Relaxed structures from a DFT study of interstitial H near the interface of Si3N4 on Si(001)

They can include metastable forms and reference structures, such as a clean host or a free molecule. Learned potentials proposed many of the starting structures, and made any amorphous part.

A periodic cell (H37N144Si326, net moment 1 μB), relaxed in HSE06:
507
Lattice="11.5491 11.5491 0 -11.5491 11.5491 0 0.5542 0.4135 28.1478" pbc="T T T"
Si -4.99 8.94 0.032
Si 6.559 8.941 0.035
N -4.681 15.079 0.038
N 6.872 15.078 0.037
N -0.136 5.001 0.102
N -5 10.627 0.121
N 6.553 10.629 0.125
N -0.134 16.554 0.114
H 0.091 5.977 0.244
H 0.096 17.528 0.262
N -7.505 15.488 0.47
N 4.048 15.491 0.474
N -7.394 11.765 0.573
N 4.158 11.769 0.58
Si -1.841 12 0.804
Si 9.711 11.997 0.808
Si -1.62 4.544 0.98
Si -1.833 8.47 0.968
Si -1.622 16.096 0.983
Si -1.834 20.016 0.971
Si 2.488 3.46 1.144
Si 2.493 15.01 1.149
Si -9.001 11.517 1.237
Si 2.55 11.518 1.241
Si -5.904 15.349 1.217
Si 5.65 15.35 1.218
Si 2.821 7.723 1.35
Si 2.821 19.271 1.349
Si -5.907 11.406 1.41
Si 5.646 11.408 1.415
Si -6.334 7.83 1.557
Si 5.215 7.832 1.558
Si -1.582 2.363 2.22
Si -1.584 13.913 2.22
Si 2.128 5.659 2.348
Si 2.129 17.208 2.349
Si -1.774 6.385 2.37
Si -1.776 17.935 2.375
Si -5.657 5.806 2.513
Si -1.917 10.204 2.487
Si 9.631 10.202 2.489
Si -5.659 17.355 2.513
Si -9.383 9.639 2.584
Si 2.167 9.639 2.586
Si -5.558 13.462 2.575
Si 5.995 13.463 2.577
Si -9.28 13.355 2.703
Si 2.271 13.354 2.708
Si -5.831 9.677 2.934
Si 5.719 9.677 2.937
Si 0.186 6.057 3.701
Si -3.516 13.711 3.724
Si 8.036 13.711 3.726
Si 0.187 17.605 3.702
Si 0.204 2.153 3.787
Si -3.669 6.053 3.773
Si 0.1 9.886 3.769
Si 0.203 13.701 3.787
Si -3.671 17.601 3.774
Si 0.101 21.434 3.77
Si 3.969 5.773 3.888
Si 3.97 17.322 3.888
Si -3.724 9.852 3.956
Si 7.826 9.851 3.959
Si -7.404 13.482 4.054
Si 4.149 13.481 4.057
Si -7.707 9.738 4.224
Si 3.842 9.739 4.225
Si -3.62 4.081 5.117
Si 0.182 4.113 5.111
Si 0.167 7.929 5.141
Si -3.621 15.629 5.117
Si 0.182 15.66 5.111
Si 0.169 19.477 5.142
Si 0.167 0.23 5.191
Si -3.696 7.889 5.242
Si 7.855 7.889 5.244
Si -3.658 11.824 5.226
Si 0.164 11.779 5.192
Si 7.895 11.823 5.227
Si 3.952 7.702 5.317
Si -7.503 15.479 5.301
Si 4.047 15.478 5.302
Si 3.95 19.251 5.316
Si -7.547 11.677 5.492
Si 4.006 11.676 5.495
Si -1.722 4.064 6.517
Si -1.722 15.61 6.515
Si 2.063 4.038 6.563
Si -5.621 7.844 6.597
Si 5.931 7.845 6.598
Si -1.74 7.865 6.552
Si 2.022 7.854 6.61
Si -1.741 11.734 6.596
Si 9.813 11.737 6.596
Si -5.532 15.584 6.558
Si 2.063 15.586 6.563
Si 6.019 15.585 6.559
Si -1.738 19.412 6.554
Si 2.023 19.402 6.613
Si -5.542 11.744 6.679
Si 6.013 11.741 6.683
Si -9.538 11.759 6.687
Si 2.012 11.761 6.684
Si -1.738 2.156 7.915
Si -1.741 5.956 7.935
Si -1.748 9.777 7.946
Si 9.813 9.779 7.944
Si -1.74 13.703 7.914
Si -1.738 17.501 7.935
Si 2.037 2.161 7.985
Si -5.584 5.936 7.956
Si 2.053 5.941 7.958
Si 5.966 5.937 7.954
Si -9.482 9.776 7.973
Si -5.587 9.768 7.964
Si 2.066 9.778 7.967
Si 5.974 9.765 7.971
Si -5.577 13.702 7.978
Si 2.037 13.709 7.986
Si 5.974 13.701 7.977
Si 2.054 17.487 7.96
Si 0.135 2.158 9.347
Si 0.159 5.942 9.333
Si -3.667 5.958 9.309
Si 4.009 5.968 9.282
Si -7.533 9.784 9.304
Si -3.678 9.759 9.323
Si 0.165 9.759 9.341
Si 4.018 9.788 9.296
Si 7.894 9.758 9.327
Si -7.544 13.711 9.293
Si -3.644 13.704 9.31
Si 0.134 13.706 9.345
Si 4.007 13.711 9.293
Si 7.905 13.706 9.31
Si -3.666 17.501 9.305
Si 0.161 17.489 9.335
Si 4.009 17.512 9.286
Si 0.168 21.305 9.351
Si -7.535 11.744 10.597
Si -3.667 11.742 10.602
Si 0.162 11.733 10.623
Si 4.016 11.743 10.593
Si 7.894 11.746 10.604
Si 11.716 11.735 10.628
Si -3.674 4.07 10.707
Si 0.162 4.071 10.737
Si 3.997 4.081 10.675
Si -3.703 7.845 10.715
Si 0.17 7.835 10.732
Si 7.88 7.837 10.711
Si 4.016 7.864 10.688
Si -3.674 15.616 10.707
Si 0.163 15.616 10.738
Si 3.999 15.625 10.681
Si 0.177 19.376 10.743
Si 4.01 19.404 10.696
Si -5.606 11.783 11.928
Si 5.95 11.782 11.92
Si -1.758 11.683 11.962
Si 9.801 11.689 11.971
Si -9.447 11.765 11.961
Si 2.1 11.763 11.952
Si -5.636 15.639 12.036
Si 5.917 15.639 12.042
Si -1.76 4.082 12.079
Si 2.108 4.097 12.086
Si -5.64 7.844 12.1
Si -1.781 7.825 12.063
Si 2.115 7.849 12.104
Si 5.938 7.866 12.065
Si -1.759 15.625 12.081
Si 2.108 15.634 12.091
Si -1.76 19.339 12.092
Si 2.117 19.388 12.118
Si 2.154 2.123 13.349
Si -1.765 9.772 13.35
Si 9.783 9.761 13.339
Si -5.587 9.882 13.288
Si 2.068 9.867 13.325
Si 5.981 9.887 13.281
Si -1.748 13.617 13.262
Si 9.821 13.627 13.279
Si -5.681 13.684 13.325
Si 2.145 13.66 13.349
Si 5.89 13.68 13.315
Si 2.072 21.412 13.33
Si -1.795 5.968 13.523
Si 5.915 5.957 13.497
Si 2.134 5.955 13.579
Si -1.752 17.472 13.577
Si 2.137 17.484 13.595
Si 5.876 17.469 13.554
Si -3.7 13.578 14.526
Si 7.864 13.571 14.534
Si 0.204 2.041 14.609
Si -7.517 10.04 14.591
Si 4.042 10.038 14.566
Si 0.175 13.578 14.586
Si -3.695 9.749 14.681
Si 0.15 9.789 14.707
Si 7.867 9.759 14.687
Si 0.143 21.313 14.69
Si 4.027 13.749 14.785
Si -7.54 13.756 14.816
Si -3.743 5.861 14.91
Si 0.147 5.991 14.89
Si -3.736 17.411 14.904
Si 4.077 5.995 15.025
Si 0.203 17.466 14.968
Si 4.024 17.474 15.103
Si -3.709 11.732 15.925
Si 0.098 3.901 16.011
Si -7.437 8.214 15.969
Si 4.114 8.24 15.967
Si 0.091 11.733 16.013
Si 7.874 11.736 15.953
Si 11.63 11.705 15.993
Si 7.772 7.878 16.142
Si 4.016 11.839 16.122
Si -3.671 15.303 16.069
Si 0.171 15.34 16.092
Si 7.862 15.297 16.07
Si -3.784 7.877 16.152
Si 0.277 7.982 16.231
Si -7.573 11.838 16.17
Si 0.276 19.508 16.228
Si -7.448 15.52 16.459
Si 3.998 15.357 16.567
H -1.934 9.815 17.129
H 9.631 9.809 17.137
Si -1.752 3.166 17.272
Si 1.922 4.447 17.323
Si -1.809 8.324 17.304
Si -1.865 12.233 17.278
Si 9.721 12.239 17.321
Si -1.748 14.704 17.281
Si -1.807 19.864 17.305
Si 2.342 8.667 17.395
Si -9.616 11.624 17.42
Si -5.534 11.711 17.384
Si 6.033 11.706 17.388
Si 1.992 11.786 17.39
Si 2.341 20.137 17.397
Si -5.657 8.531 17.466
Si 5.901 8.536 17.456
Si -5.362 14.786 17.638
Si 6.173 14.764 17.647
Si 1.813 14.857 17.724
H 1.04 2.051 18.075
N -5.47 10.138 18.168
N 6.079 10.135 18.169
N 2.112 10.243 18.245
N -9.455 10.117 18.273
N -5.281 13.12 18.446
N 6.284 13.101 18.461
N 1.632 13.189 18.469
N 2.752 18.903 18.548
N 2.755 7.436 18.568
N -10.182 12.794 18.605
N -5.919 7.373 18.738
N 5.64 7.379 18.726
H -5.172 6.693 18.83
H 6.366 6.674 18.797
N -1.748 4.008 18.854
H 0.031 7.231 18.94
H -4.723 10.101 18.87
H 6.815 10.092 18.883
N -1.741 15.54 18.873
N 6.656 15.876 18.946
N 1.342 16.06 18.94
H 0.028 18.695 18.894
N 1.314 4.647 18.96
N -4.902 15.888 18.95
N 4.004 5.111 19.446
Si 4.175 6.845 19.419
N -0.396 9.888 19.433
Si -1.599 11.151 19.392
N 4.026 16.614 19.441
Si 4.168 18.348 19.412
Si 9.913 11.148 19.479
Si 1.348 18.819 19.55
N -0.432 21.433 19.471
Si 1.355 7.348 19.586
Si -1.702 8.714 19.614
Si -1.735 20.25 19.615
Si -3.316 4.065 19.669
Si -0.222 4.235 19.728
Si -3.321 15.613 19.674
Si 1.265 10.158 19.786
Si -0.214 15.787 19.759
Si 1.237 21.642 19.819
Si 0.801 12.917 20.04
N 8.72 10.038 20.109
N -2.77 10.074 20.122
Si 0.674 1.235 20.194
N -0.857 12.417 20.21
Si -5.136 13.246 20.211
Si 6.425 13.237 20.222
Si -6.188 15.847 20.19
Si 5.383 15.834 20.195
Si 2.465 4.927 20.296
Si 2.481 16.404 20.272
H -1.477 13.193 20.409
N 10.578 12.312 20.49
N 0.482 2.888 20.605
N 1.662 8.758 20.569
N -3.724 14.17 20.612
N 7.828 14.178 20.622
N 1.616 20.215 20.557
N 5.114 14.242 20.711
N -6.447 14.251 20.705
N 0.521 14.472 20.66
N 1.616 11.543 20.8
H 9.972 13.075 20.776
N 1.742 17.83 20.837
N 1.759 6.366 20.875
H -7.549 10.213 20.911
H 4.021 10.265 20.884
N -9.978 11.443 20.9
N -2.224 7.763 20.987
H -5.386 8.686 21.022
N -2.247 19.297 20.992
N -3.141 5.055 21.079
H 6.121 8.646 21.082
N -3.153 16.591 21.09
N -0.582 5.055 21.246
N 4.176 7.179 21.192
N 4.148 18.689 21.185
N -0.601 16.599 21.271
N -5.55 12.112 21.499
N 6.007 12.108 21.513
Si 2.568 19.226 21.544
H -5.021 5.786 21.596
Si 2.61 7.756 21.553
Si -3.17 9.219 21.598
Si 8.351 9.198 21.605
H -5.018 17.32 21.6
Si -1.932 6.149 21.679
N -4.896 9.229 21.729
N -5.768 16.645 21.661
N 5.798 16.64 21.665
Si -1.949 17.69 21.69
N 3.095 4.367 21.815
N 6.628 9.213 21.757
N 3.114 15.898 21.819
N -7.535 10.384 21.916
N 4.003 10.398 21.895
Si -0.289 3.486 22.016
Si -0.291 15.025 22.045
Si -3.236 15.129 21.992
Si 8.305 15.152 21.994
Si 4.292 5.702 22.213
Si 2.664 11.471 22.235
Si -6.659 13.331 22.156
Si 4.899 13.335 22.166
Si 4.296 17.228 22.212
Si -5.824 10.573 22.293
Si 5.716 10.572 22.304
Si -8.879 11.441 22.272
N -1.758 2.791 22.375
N -8.372 13.104 22.366
N 3.186 13.116 22.375
N -1.756 14.307 22.374
H 0.066 8.745 22.488
H 0.058 20.273 22.48
Si 2.517 3.091 22.831
H 11.031 11.54 22.812
H -0.521 11.576 22.814
Si 2.517 14.644 22.845
N -0.223 7.959 23.056
N 2.432 8.087 23.139
N -0.233 19.497 23.06
N 2.418 19.615 23.127
N 0.83 3.031 23.191
N -2.561 9.538 23.23
N 8.98 9.534 23.229
N 0.831 14.588 23.219
N -2.25 6.415 23.414
N -2.262 17.962 23.421
N -3.537 15.349 23.703
N 8.006 15.357 23.705
Si -1.716 8.082 23.827
N -9.431 10.826 23.846
N 2.099 10.841 23.809
N -0.653 11.53 23.821
N 10.903 11.513 23.822
N -6.103 13.567 23.816
N 5.453 13.574 23.824
Si -1.724 19.628 23.83
N 4.227 5.936 23.917
Si 1.124 7.428 23.945
N -3.316 12.488 23.868
N 8.237 12.491 23.866
Si -2.429 13.955 23.902
Si 9.117 13.963 23.897
N 4.232 17.476 23.917
N -5.475 10.811 24.005
N 6.069 10.818 24.013
Si 1.112 18.966 23.95
N 1.375 5.786 24.102
N 1.375 17.326 24.109
Si -2.312 11.075 24.186
Si 9.24 11.073 24.184
H 4.446 19.465 24.249
H 4.432 7.93 24.264
Si 2.673 9.259 24.337
Si 2.677 20.781 24.333
N 3.084 3.512 24.373
Si -4.952 12.421 24.448
N 3.087 15.061 24.387
Si -3.144 5.323 24.478
H 0.615 5.274 24.538
Si 6.602 12.425 24.453
H 0.619 16.81 24.547
Si -3.149 16.866 24.481
Si 2.839 5.187 24.748
N -7.238 8.812 24.704
N 4.306 8.832 24.712
Si 0.452 2.741 24.824
Si 0.804 11.543 24.779
Si 0.451 14.294 24.845
Si 2.843 16.737 24.754
Si 0.806 23.08 24.786
N -4.497 6.285 24.893
N -4.502 17.831 24.895
Si 5.498 5.628 25.022
Si 5.504 17.175 25.023
N -1.254 2.519 25.057
N -1.256 14.069 25.068
Si -7.079 14.327 25.068
Si 4.474 14.329 25.076
N 1.409 8.438 25.335
Si -5.978 9.761 25.289
Si 5.573 9.768 25.299
N 1.407 19.975 25.337
N 1.299 1.482 25.531
N 1.302 13.033 25.541
N -1.445 8.398 25.552
N -1.448 19.945 25.555
N -6.316 15.676 25.789
N 5.24 15.677 25.796
N 0.414 4.078 25.893
N -2.739 10.828 25.859
N 8.807 10.828 25.857
N 0.408 15.63 25.912
N -2.42 4.883 26.011
N -2.427 16.431 26.015
Si -1.227 3.721 26.244
N 0.344 10.718 26.151
N -4.969 12.547 26.19
N 6.585 12.551 26.195
N 0.34 22.261 26.158
N -4.559 8.829 26.285
N 6.988 8.829 26.287
Si 0.114 9.043 26.262
N -7.619 13.262 26.313
N 3.935 13.264 26.32
Si -1.234 15.27 26.255
Si 0.114 20.585 26.265
Si -4.771 7.063 26.446
Si 6.774 7.062 26.447
Si -2.725 9.218 26.356
Si 8.823 9.219 26.357
N 2.822 5.325 26.488
N -6.785 10.564 26.527
N 4.769 10.569 26.539
N 2.824 16.878 26.495
N 5.199 6.503 26.568
N 5.203 18.054 26.568
Si -9.236 13.256 26.939
Si 2.318 13.259 26.947
H -7.503 10.025 26.988
H 4.051 10.03 27
Si -3.546 11.927 27.036
Si 8.007 11.928 27.038
Si -6.505 12.168 27.002
Si 5.05 12.173 27.01
Si 4.446 5.049 27.071
Si 4.45 16.601 27.075
Si 1.427 4.559 27.158
Si 1.429 16.113 27.169
H -1.282 3.24 27.626
H -1.295 14.789 27.636
Si -2.956 5.077 27.679
N -3.75 6.577 27.694
Si -2.96 16.628 27.683
N -3.756 18.127 27.697
Si 0.448 11.077 27.829
Si 0.448 22.619 27.834
N 2.073 3.172 27.938
N -2.517 12.864 27.908
N 9.039 12.864 27.908
N 2.077 14.724 27.944
N 0.05 9.255 28.027
N -9.514 11.88 27.999
N 2.037 11.881 28.003
N 0.051 20.796 28.032
H -3.157 7.309 28.07
H 2.998 8.322 28.068
N -2.707 8.993 28.064
N 8.842 8.993 28.065
H -3.791 14.525 28.13
H 7.762 14.524 28.13
H -3.162 18.86 28.07
H 2.997 19.869 28.067
